Computed properties of SrCaRh2Sn2 (Imma)

SrCaRh2Sn2 was built from SrRhSn (P4/nmm; itself a constructed crystal) by replacing 50% of the Sr by Ca in an ordered pattern.

Method
r2SCAN: meta-GGA DFT (our DFT code), gave the structure
HSE06: hybrid DFT (our DFT code), relaxed for itself
PBEsol: plane-wave DFT (our DFT code), relaxed for itself

Computing times, on virtual CPUs of a shared Intel Xeon server
Method | k-points | One run
r2SCAN (our DFT code) | 5×5×5 | 3.1 min on 2 CPUs
PBEsol (our DFT code) | 5×5×5 | 2.8 min on 1 CPU
MS0 (VASP) | 5×5×5 | not given
r2SCAN+D3(BJ)-ATM (our DFT code) | 5×5×5 | 2.8 min on 1 CPU
HSE06 (our DFT code) | 5×5×5 | 2.8 min on 8 CPUs
HISS (our DFT code) | 5×5×5 | 3.2 min on 8 CPUs
One run is the wall time to compute the 12-atom cell from scratch, at fixed geometry with those k-points, plus any analysis of its bands, orbitals and charges, which differs between methods.

HSE06 tends to make a metal's bands too wide and its moments too large, so a GGA is often nearer to measurement. The density of states is a broadened average over interpolated bands, and can be 20% or more from the value at the Fermi level itself.

Structure
{"space_group": "Imma (No. 74)", "abc_angstrom": [6.362, 6.363, 14.584], "angles": [90, 90, 90], "sites": [["Sr", "4e", 0, 0.75, 0.1616], ["Ca", "4e", 0, 0.25, 0.3507], ["Rh", "8f", 0.2495, 0, 0], ["Sn", "4e", 0, 0.25, 0.598], ["Sn", "4e", 0, 0.25, 0.1003]]}

Properties
Property | Method and value
Formation energy (eV/atom) | r2SCAN gives −0.700, HSE06 gives −0.751, PBEsol gives −0.656
Volume per atom (Å³) | r2SCAN gives 24.60, HSE06 gives 24.52, PBEsol gives 23.85
Bulk modulus (GPa) | PBEsol gives 56
Density of states within 0.4 eV of E_F (states/eV per atom) | r2SCAN gives 0.66, HSE06 gives 0.49, PBEsol gives 0.67
Shear modulus (GPa) | PBEsol gives 29
Debye temperature from elasticity (K) | PBEsol gives 242

It has no band gap in r2SCAN. It has none in HSE06 or HISS either. The machine-learned potential SevenNet-l3i5 disagrees on the Debye temperature from elasticity, giving 152 K.

Stability
At 0 K, r2SCAN finds no imaginary vibration at the zone centre. Its r2SCAN energy of mixing from SrRhSn and CaRhSn in the P4/nmm structure is +6 meV/atom.